Relaxed structures: Pm-3n Mo3Si(111) on P-3m1 BaMg2P2(0001)

3 cells of Mo3Si(111) on 7 of BaMg2P2(0001), with [11-2] along [5-4-10]; the film is strained by −3.8% and −3.8% in the plane and +3.1% along its normal. The learned potential PET-MAD placed the film on the substrate, for up to three pairs of terminations. DFT then relaxed up to 6 Å on each side of the interface, with the rest of the substrate held and the rest of the film rigid, and the same atoms of each slab alone.

The interface (21 Ba, 42 Mg, 81 Mo, 42 P and 27 Si atoms), relaxed in r2SCAN+rVV10:
213
Lattice="-2.175 11.3017 0 -8.7 -7.5345 0 0 0 48" pbc="T T F"
Mg -8.706 -2.51 6.775
Mg -4.356 -2.51 6.775
Mg -6.531 1.257 6.775
Mg -2.181 1.257 6.775
Mg -8.706 5.025 6.775
Mg -4.356 5.025 6.775
Mg -2.181 8.792 6.775
P -8.704 -5.023 7.327
P -6.529 -1.256 7.327
P -2.179 -1.256 7.327
P -8.704 2.512 7.327
P -4.354 2.512 7.327
P -6.529 6.279 7.327
P -2.179 6.279 7.327
Ba -8.699 -7.531 9.508
Ba -6.524 -3.764 9.508
Ba -8.699 0.003 9.508
Ba -4.349 0.003 9.508
Ba -6.524 3.77 9.508
Ba -2.174 3.77 9.508
Ba -4.349 7.538 9.508
P -8.7 -2.512 11.593
P -4.35 -2.511 11.593
P -6.525 1.256 11.593
P -2.175 1.256 11.593
P -8.7 5.023 11.593
P -4.35 5.023 11.593
P -2.175 8.79 11.593
Mg -8.7 -5.023 12.352
Mg -6.525 -1.256 12.352
Mg -2.175 -1.256 12.352
Mg -8.7 2.512 12.352
Mg -4.35 2.512 12.352
Mg -6.525 6.279 12.352
Mg -2.175 6.279 12.352
Mg -8.7 -2.512 14.209
Mg -4.35 -2.511 14.209
Mg -6.525 1.256 14.209
Mg -2.175 1.256 14.209
Mg -8.7 5.023 14.209
Mg -4.35 5.023 14.209
Mg -2.175 8.79 14.209
P -8.7 -5.023 14.968
P -6.525 -1.256 14.968
P -2.175 -1.256 14.968
P -8.7 2.512 14.968
P -4.35 2.512 14.968
P -6.525 6.279 14.968
P -2.175 6.279 14.968
Ba -6.525 -3.767 17.07
Ba -8.7 0 17.07
Ba -4.35 0 17.07
Ba 0 0 17.07
Ba -6.525 3.767 17.07
Ba -2.175 3.767 17.07
Ba -4.35 7.535 17.07
P -8.7 -2.512 19.172
P -4.35 -2.511 19.172
P -6.525 1.256 19.172
P -2.175 1.256 19.172
P -8.7 5.023 19.172
P -4.35 5.023 19.172
P -2.175 8.79 19.172
Mg -8.7 -5.023 19.93
Mg -6.525 -1.256 19.93
Mg -2.175 -1.256 19.93
Mg -8.7 2.512 19.93
Mg -4.35 2.512 19.93
Mg -6.525 6.279 19.93
Mg -2.175 6.279 19.93
Mg -8.7 -2.512 21.788
Mg -4.35 -2.511 21.788
Mg -6.525 1.256 21.788
Mg -2.175 1.256 21.788
Mg -8.7 5.023 21.788
Mg -4.35 5.023 21.788
Mg -2.175 8.79 21.788
P -8.7 -5.023 22.547
P -6.525 -1.256 22.547
P -2.175 -1.256 22.547
P -8.7 2.512 22.547
P -4.35 2.512 22.547
P -6.525 6.279 22.547
P -2.175 6.279 22.547
Ba -4.422 0.041 24.507
Ba -10.807 3.81 24.503
Ba -4.348 7.45 24.502
Ba -6.527 3.766 24.588
Ba -6.598 -3.678 24.802
Ba -8.742 -0.105 24.803
Ba -2.063 3.785 24.809
P -4.286 -2.486 26.653
Mg -2.172 -1.256 26.748
P -2.177 1.188 26.654
P -6.687 1.395 26.71
P -4.395 4.814 26.711
P -8.505 5.094 26.711
P -2.226 8.822 26.662
P -8.701 -2.505 27.162
Mg -4.359 2.209 27.344
Mg -8.952 2.672 27.335
Mg -6.272 6.412 27.334
Mg -8.506 -6.238 28.028
Mg -5.583 -0.472 28.027
Mg -3.342 6.712 28.027
Mo -3.239 -2.537 29.035
Mo -2.77 0.288 29.045
Mo -2.711 9.777 29.033
Mo -7.09 -2.6 29.08
Mo -9.442 -1.051 29.063
Mo -7.062 2.155 29.089
Mo -0.893 3.673 29.082
Mo -4.856 4.117 29.09
Mo -7.668 5.038 29.092
Si -5.137 -3.852 29.992
Si -9.334 1.256 29.995
Si -2.953 2.596 29.994
Mo -7.603 -4.721 30.525
Mo -7.352 -0.445 30.526
Mo -5.296 1.58 30.487
Mo -9.051 3.795 30.488
Mo -2.477 5.178 30.522
Mo -5.255 5.934 30.49
Mo -4.634 -1.157 30.599
Mo -0.871 0.811 30.603
Mo -3.223 7.874 30.597
Si -8.712 -2.509 31.305
Si -2.183 -1.258 31.316
Si -6.536 3.769 31.29
Mo -6.15 -2.497 32.038
Mo -9.997 -0.296 32.035
Mo -3.457 0.961 32.037
Mo -7.76 1.529 32.02
Mo -10.502 2.508 32.039
Mo -1.283 2.801 32.032
Mo -3.98 3.827 32.024
Mo -7.861 5.956 32.029
Mo -5.643 7.84 32.033
Si -7.989 -6.286 32.736
Si -5.8 0.005 32.734
Si -3.639 6.288 32.733
Mo -7.62 -3.776 33.467
Mo -3.826 -1.575 33.485
Mo -8.159 -0.936 33.469
Mo -1.644 0.325 33.481
Mo -5.428 2.511 33.456
Mo -8.176 3.442 33.462
Mo -1.648 4.717 33.474
Mo -5.997 5.353 33.456
Mo -3.261 8.789 33.48
Si -5.09 -3.774 34.213
Si -9.423 1.256 34.209
Si -2.913 2.523 34.21
Mo -9.075 -5.017 34.931
Mo -6.356 -1.573 34.932
Mo -4.178 0.318 34.933
Mo -6.9 1.262 34.931
Mo -10.706 3.45 34.932
Mo -4.181 4.705 34.932
Mo -8.528 5.341 34.933
Mo -2.003 6.597 34.933
Mo -4.725 7.541 34.931
Si -8.713 -2.51 35.659
Si -2.188 -1.254 35.659
Si -6.537 3.769 35.659
Mo -6.729 -4.076 36.385
Mo -4.534 -2.19 36.383
Mo -8.346 -0.008 36.383
Mo -1.821 1.248 36.383
Mo -4.554 2.203 36.385
Mo -8.884 2.833 36.383
Mo -2.359 4.088 36.383
Mo -6.171 6.271 36.383
Mo -2.379 8.481 36.385
Si -7.988 -6.277 37.106
Si -5.813 0.002 37.106
Si -3.638 6.281 37.106
Mo -9.243 -4.084 37.818
Mo -7.084 -2.184 37.816
Mo -9.808 -1.262 37.817
Mo -3.283 -0.007 37.817
Mo -7.069 2.195 37.818
Mo -4.909 4.095 37.816
Mo -7.633 5.016 37.817
Mo -4.893 8.473 37.818
Mo -2.734 10.374 37.816
Si -5.089 -3.765 38.53
Si -9.439 1.258 38.53
Si -2.914 2.513 38.53
Mo -7.372 -4.733 39.296
Mo -4.782 -1.304 39.294
Mo -7.459 -0.239 39.297
Mo -0.934 1.017 39.297
Mo -5.197 1.546 39.296
Mo -9.132 3.719 39.294
Mo -2.607 4.975 39.294
Mo -5.284 6.04 39.297
Mo -3.022 7.825 39.296
Si -8.71 -2.511 39.918
Si -2.185 -1.255 39.918
Si -6.535 3.768 39.918
Mo -6.269 -2.594 40.669
Mo -9.862 -0.36 40.667
Mo -3.337 0.895 40.667
Mo -7.835 1.696 40.666
Mo -1.31 2.952 40.666
Mo -4.094 3.685 40.669
Mo -7.687 5.918 40.667
Mo -5.66 7.975 40.666
Mo -1.919 9.964 40.669
Si -7.985 -6.278 41.31
Si -5.81 0.001 41.31
Si -3.635 6.28 41.31

The strained slab of Pm-3n Mo3Si(111) alone (81 Mo and 27 Si atoms), relaxed in r2SCAN+rVV10:
108
Lattice="-2.175 11.3017 0 -8.7 -7.5345 0 0 0 25.6" pbc="T T F"
Mo -7.149 -2.444 6.687
Mo -9.562 -1.18 6.7
Mo -3.037 0.076 6.7
Mo -7.241 2.367 6.695
Mo -0.716 3.623 6.695
Mo -4.974 3.835 6.687
Mo -7.387 5.099 6.7
Mo -5.066 8.646 6.695
Mo -2.799 10.114 6.687
Si -5.087 -3.765 7.411
Si -9.437 1.258 7.411
Si -2.912 2.514 7.411
Mo -4.665 -1.163 8.048
Mo -9.015 3.86 8.048
Mo -2.49 5.115 8.048
Mo -7.548 -4.714 8.057
Mo -7.39 -0.412 8.055
Mo -0.865 0.843 8.055
Mo -5.373 1.565 8.057
Mo -5.215 5.866 8.055
Mo -3.198 7.843 8.057
Si -8.711 -2.513 8.865
Si -2.186 -1.257 8.865
Si -6.536 3.766 8.865
Mo -6.126 -2.496 9.546
Mo -7.813 1.523 9.542
Mo -10.476 2.527 9.546
Mo -1.288 2.779 9.542
Mo -3.951 3.783 9.546
Mo -5.638 7.802 9.542
Mo -10.016 -0.283 9.551
Mo -3.491 0.972 9.551
Mo -7.841 5.995 9.551
Si -7.986 -6.28 10.247
Si -5.811 -0.001 10.247
Si -3.636 6.278 10.247
Mo -7.607 -3.773 10.978
Mo -3.83 -1.58 10.981
Mo -8.167 -0.926 10.979
Mo -1.642 0.33 10.979
Mo -5.432 2.506 10.978
Mo -8.18 3.443 10.981
Mo -1.655 4.699 10.981
Mo -5.992 5.353 10.979
Mo -3.257 8.785 10.978
Si -5.084 -3.768 11.732
Si -9.434 1.255 11.732
Si -2.909 2.511 11.732
Mo -9.075 -5.02 12.441
Mo -6.356 -1.576 12.443
Mo -4.178 0.315 12.443
Mo -6.9 1.259 12.441
Mo -10.706 3.447 12.443
Mo -4.181 4.702 12.443
Mo -8.528 5.338 12.443
Mo -2.003 6.594 12.443
Mo -4.725 7.538 12.441
Si -8.713 -2.513 13.169
Si -2.188 -1.257 13.169
Si -6.537 3.766 13.169
Mo -6.729 -4.079 13.895
Mo -4.534 -2.193 13.893
Mo -8.346 -0.011 13.893
Mo -1.821 1.245 13.893
Mo -4.554 2.2 13.895
Mo -8.884 2.83 13.893
Mo -2.359 4.085 13.893
Mo -6.171 6.268 13.893
Mo -2.379 8.478 13.895
Si -7.988 -6.28 14.616
Si -5.813 -0.001 14.616
Si -3.638 6.278 14.616
Mo -9.243 -4.087 15.328
Mo -7.084 -2.187 15.326
Mo -9.808 -1.265 15.327
Mo -3.283 -0.01 15.327
Mo -7.069 2.192 15.328
Mo -4.909 4.092 15.326
Mo -7.633 5.013 15.327
Mo -4.893 8.47 15.328
Mo -2.734 10.371 15.326
Si -5.089 -3.768 16.04
Si -9.439 1.255 16.04
Si -2.914 2.51 16.04
Mo -7.372 -4.736 16.807
Mo -4.782 -1.307 16.804
Mo -7.459 -0.242 16.808
Mo -0.934 1.014 16.808
Mo -5.197 1.543 16.807
Mo -9.132 3.716 16.804
Mo -2.607 4.972 16.804
Mo -5.284 6.037 16.808
Mo -3.022 7.822 16.807
Si -8.71 -2.514 17.428
Si -2.185 -1.258 17.428
Si -6.535 3.765 17.428
Mo -6.269 -2.597 18.179
Mo -9.862 -0.363 18.177
Mo -3.337 0.892 18.177
Mo -7.836 1.693 18.176
Mo -1.31 2.949 18.176
Mo -4.094 3.682 18.179
Mo -7.687 5.915 18.177
Mo -5.66 7.972 18.176
Mo -1.919 9.96 18.179
Si -7.985 -6.281 18.82
Si -5.81 -0.002 18.82
Si -3.635 6.277 18.82

The interface (21 Ba, 42 Mg, 81 Mo, 42 P and 27 Si atoms), relaxed in r2SCAN+rVV10:
213
Lattice="-2.175 11.3017 0 -8.7 -7.5345 0 0 0 48" pbc="T T F"
Mg -8.706 -2.51 6.998
Mg -4.356 -2.51 6.998
Mg -6.531 1.257 6.998
Mg -2.181 1.257 6.998
Mg -8.706 5.025 6.998
Mg -4.356 5.025 6.998
Mg -2.181 8.792 6.998
P -8.704 -5.023 7.55
P -6.529 -1.256 7.55
P -2.179 -1.256 7.55
P -8.704 2.512 7.55
P -4.354 2.512 7.55
P -6.529 6.279 7.55
P -2.179 6.279 7.55
Ba -8.699 -7.531 9.731
Ba -6.524 -3.764 9.731
Ba -8.699 0.003 9.731
Ba -4.349 0.003 9.731
Ba -6.524 3.77 9.731
Ba -2.174 3.77 9.731
Ba -4.349 7.538 9.731
P -8.7 -2.512 11.816
P -4.35 -2.511 11.816
P -6.525 1.256 11.816
P -2.175 1.256 11.816
P -8.7 5.023 11.816
P -4.35 5.023 11.816
P -2.175 8.79 11.816
Mg -8.7 -5.023 12.575
Mg -6.525 -1.256 12.575
Mg -2.175 -1.256 12.575
Mg -8.7 2.512 12.575
Mg -4.35 2.512 12.575
Mg -6.525 6.279 12.575
Mg -2.175 6.279 12.575
Mg -8.7 -2.512 14.432
Mg -4.35 -2.511 14.432
Mg -6.525 1.256 14.432
Mg -2.175 1.256 14.432
Mg -8.7 5.023 14.432
Mg -4.35 5.023 14.432
Mg -2.175 8.79 14.432
P -8.7 -5.023 15.191
P -6.525 -1.256 15.191
P -2.175 -1.256 15.191
P -8.7 2.512 15.191
P -4.35 2.512 15.191
P -6.525 6.279 15.191
P -2.175 6.279 15.191
Ba -6.525 -3.767 17.293
Ba -8.7 0 17.293
Ba -4.35 0 17.293
Ba 0 0 17.293
Ba -6.525 3.767 17.293
Ba -2.175 3.767 17.293
Ba -4.35 7.535 17.293
P -8.7 -2.512 19.395
P -4.35 -2.511 19.395
P -6.525 1.256 19.395
P -2.175 1.256 19.395
P -8.7 5.023 19.395
P -4.35 5.023 19.395
P -2.175 8.79 19.395
Mg -8.7 -5.023 20.154
Mg -6.525 -1.256 20.154
Mg -2.175 -1.256 20.154
Mg -8.7 2.512 20.154
Mg -4.35 2.512 20.154
Mg -6.525 6.279 20.154
Mg -2.175 6.279 20.154
Mg -8.7 -2.512 22.011
Mg -4.35 -2.511 22.011
Mg -6.525 1.256 22.011
Mg -2.175 1.256 22.011
Mg -8.7 5.023 22.011
Mg -4.35 5.023 22.011
Mg -2.175 8.79 22.011
P -8.7 -5.023 22.77
P -6.525 -1.256 22.77
P -2.175 -1.256 22.77
P -8.7 2.512 22.77
P -4.35 2.512 22.77
P -6.525 6.279 22.77
P -2.175 6.279 22.77
Ba -6.651 -3.666 24.755
Ba -4.35 -0.004 24.813
Ba -6.375 3.823 24.754
Ba -2.202 11.141 24.757
Ba -8.75 0.143 25.023
Ba -2.028 3.741 25.017
Ba -4.451 7.421 25.024
P -8.7 5.022 26.234
P -4.782 -2.446 27.048
P -6.243 1.588 27.047
P -2.023 0.854 27.059
P -8.576 -2.439 27.284
P -4.358 4.883 27.293
P -2.303 8.87 27.294
Mg -2.523 -1.605 27.55
Mg -6.654 -0.789 27.547
Mg -3.882 2.397 27.533
Mg -2.176 6.276 27.714
Mg -8.338 -6.306 27.917
Mg -5.629 -4.704 27.916
Mg -7.788 3.445 27.913
Si -1.537 2.665 29.048
Si -8.078 1.091 29.064
Si -5.616 7.517 29.057
Mo -7.822 -3.983 29.538
Mo -10.055 2.748 29.545
Mo -6.066 4.974 29.541
Mo -5.526 -2.075 29.608
Mo -8.515 -1.366 29.573
Mo -1.973 0.006 29.61
Mo -5.547 2.059 29.602
Mo -3.445 4.281 29.575
Mo -3.264 8.363 29.576
Si -8.699 5.011 30.253
Si -4.354 -0.003 30.477
Si -2.174 6.271 30.518
Mo -5.276 -4.043 30.937
Mo -0.392 1.208 30.936
Mo -7.383 2.808 30.945
Mo -2.995 -2.215 31.048
Mo -3.116 2.271 31.046
Mo -6.939 -0.08 31.058
Mo -9.635 0.979 31.119
Mo -0.849 4.073 31.116
Mo -4.744 6.224 31.117
Si -7.212 -2.522 31.769
Si -5.092 3.734 31.768
Si -2.918 10.068 31.769
Mo -7.601 -5.046 32.481
Mo -4.876 -1.585 32.531
Mo -2.72 0.329 32.537
Mo -5.455 1.242 32.53
Mo -9.241 3.465 32.483
Mo -7.085 5.326 32.491
Mo -9.226 -0.957 32.562
Mo -2.733 4.696 32.558
Mo -3.266 7.543 32.556
Si -7.966 1.268 33.215
Si -1.438 2.486 33.213
Si -5.822 7.528 33.212
Mo -6.16 -3.792 33.949
Mo -0.166 0.318 33.948
Mo -6.72 3.451 33.947
Mo -8.885 -2.847 33.972
Mo -2.356 -1.577 33.967
Mo -6.698 -0.95 33.972
Mo -3.99 2.503 33.97
Mo -4.536 5.338 33.981
Mo -1.802 8.785 33.979
Si -4.347 -0.009 34.706
Si -8.697 5.014 34.706
Si -2.172 6.27 34.706
Mo -8.511 -4.717 35.433
Mo -4.715 -2.518 35.431
Mo -8.519 -0.324 35.433
Mo -1.994 0.932 35.433
Mo -6.336 1.562 35.433
Mo -9.065 2.506 35.431
Mo -2.539 3.761 35.431
Mo -6.344 5.955 35.433
Mo -4.161 7.84 35.433
Si -7.249 -2.517 36.141
Si -5.074 3.762 36.141
Si -2.899 10.041 36.141
Mo -8.166 -6.607 36.881
Mo -5.978 -4.701 36.882
Mo -3.25 -1.272 36.881
Mo -5.991 -0.328 36.881
Mo -3.803 1.578 36.882
Mo -7.6 3.751 36.881
Mo -1.075 5.007 36.881
Mo -3.816 5.951 36.881
Mo -1.628 7.856 36.882
Si -7.973 1.249 37.605
Si -1.448 2.505 37.605
Si -5.798 7.528 37.605
Mo -7.815 -4.069 38.315
Mo -5.621 -2.234 38.319
Mo -8.308 -1.253 38.318
Mo -1.783 0.003 38.318
Mo -5.64 2.21 38.315
Mo -9.971 2.789 38.319
Mo -3.446 4.045 38.319
Mo -6.133 5.026 38.318
Mo -3.465 8.488 38.315
Si -4.348 -0.005 38.963
Si -8.698 5.018 38.963
Si -2.173 6.274 38.963
Mo -5.223 -4.165 39.788
Mo -3.159 -2.189 39.788
Mo -6.835 0.058 39.787
Mo -9.573 0.858 39.788
Mo -0.31 1.313 39.787
Mo -3.048 2.114 39.788
Mo -7.509 2.833 39.788
Mo -0.984 4.089 39.788
Mo -4.66 6.336 39.787
Si -7.243 -2.522 40.447
Si -5.068 3.756 40.447
Si -2.893 10.035 40.447
Mo -7.401 -4.953 41.093
Mo -5.06 -1.432 41.094
Mo -9.267 -1.171 41.092
Mo -2.742 0.084 41.092
Mo -5.226 1.325 41.093
Mo -9.41 3.591 41.094
Mo -2.885 4.847 41.094
Mo -7.092 5.107 41.092
Mo -3.051 7.604 41.093

The strained slab of Pm-3n Mo3Si(111) alone (81 Mo and 27 Si atoms), relaxed in r2SCAN+rVV10:
108
Lattice="-2.175 11.3017 0 -8.7 -7.5345 0 0 0 25.6" pbc="T T F"
Si -7.979 1.243 6.774
Si -1.454 2.499 6.774
Si -5.804 7.522 6.774
Mo -7.656 -4.109 7.372
Mo -5.675 -2.063 7.376
Mo -8.44 -1.374 7.373
Mo -1.915 -0.118 7.373
Mo -5.481 2.169 7.372
Mo -10.025 2.959 7.376
Mo -3.5 4.215 7.376
Mo -6.265 4.905 7.374
Mo -3.306 8.448 7.372
Si -4.358 -0.006 8.133
Si -8.708 5.017 8.133
Si -2.183 6.272 8.133
Mo -5.284 -3.996 8.766
Mo -3.001 -2.234 8.767
Mo -6.966 -0.072 8.769
Mo -9.634 1.027 8.766
Mo -0.441 1.184 8.769
Mo -3.109 2.283 8.766
Mo -7.351 2.789 8.767
Mo -0.826 4.044 8.767
Mo -4.791 6.207 8.769
Si -7.257 -2.519 9.529
Si -5.082 3.76 9.529
Si -2.907 10.039 9.529
Mo -7.627 -5.044 10.254
Mo -4.887 -1.573 10.255
Mo -9.265 -0.938 10.261
Mo -2.74 0.317 10.261
Mo -5.452 1.235 10.254
Mo -9.237 3.45 10.255
Mo -2.712 4.706 10.255
Mo -7.09 5.34 10.261
Mo -3.277 7.514 10.254
Si -7.984 1.248 10.934
Si -1.458 2.503 10.934
Si -5.809 7.526 10.934
Mo -6.165 -3.786 11.693
Mo -8.902 -2.834 11.687
Mo -2.377 -1.579 11.687
Mo -6.709 -0.938 11.693
Mo -0.184 0.317 11.693
Mo -3.99 2.493 11.693
Mo -6.727 3.444 11.687
Mo -4.534 5.34 11.693
Mo -1.815 8.772 11.693
Si -4.356 -0.009 12.434
Si -8.706 5.015 12.434
Si -2.181 6.27 12.434
Mo -8.52 -4.717 13.161
Mo -4.723 -2.517 13.159
Mo -8.528 -0.323 13.162
Mo -2.003 0.932 13.162
Mo -6.345 1.562 13.161
Mo -9.073 2.506 13.159
Mo -2.548 3.761 13.159
Mo -6.353 5.955 13.162
Mo -4.17 7.84 13.161
Si -7.258 -2.517 13.869
Si -5.083 3.762 13.869
Si -2.908 10.041 13.869
Mo -8.175 -6.606 14.61
Mo -5.987 -4.701 14.611
Mo -3.259 -1.272 14.609
Mo -6 -0.328 14.61
Mo -3.812 1.578 14.611
Mo -7.609 3.751 14.609
Mo -1.084 5.007 14.609
Mo -3.825 5.951 14.61
Mo -1.637 7.857 14.611
Si -7.982 1.25 15.333
Si -1.457 2.505 15.333
Si -5.807 7.528 15.333
Mo -7.824 -4.069 16.044
Mo -5.63 -2.234 16.047
Mo -8.317 -1.253 16.047
Mo -1.792 0.003 16.047
Mo -5.649 2.21 16.044
Mo -9.98 2.789 16.047
Mo -3.455 4.045 16.047
Mo -6.142 5.026 16.047
Mo -3.474 8.489 16.044
Si -4.357 -0.005 16.692
Si -8.707 5.018 16.692
Si -2.182 6.274 16.692
Mo -5.232 -4.165 17.517
Mo -3.168 -2.189 17.517
Mo -6.843 0.058 17.516
Mo -9.582 0.858 17.517
Mo -0.319 1.313 17.516
Mo -3.057 2.114 17.517
Mo -7.518 2.834 17.517
Mo -0.993 4.089 17.517
Mo -4.668 6.336 17.516
Si -7.252 -2.522 18.176
Si -5.077 3.756 18.176
Si -2.902 10.035 18.176
Mo -7.41 -4.953 18.821
Mo -5.069 -1.432 18.823
Mo -9.276 -1.171 18.82
Mo -2.751 0.085 18.82
Mo -5.235 1.325 18.821
Mo -9.419 3.591 18.823
Mo -2.894 4.847 18.823
Mo -7.101 5.108 18.82
Mo -3.06 7.604 18.821
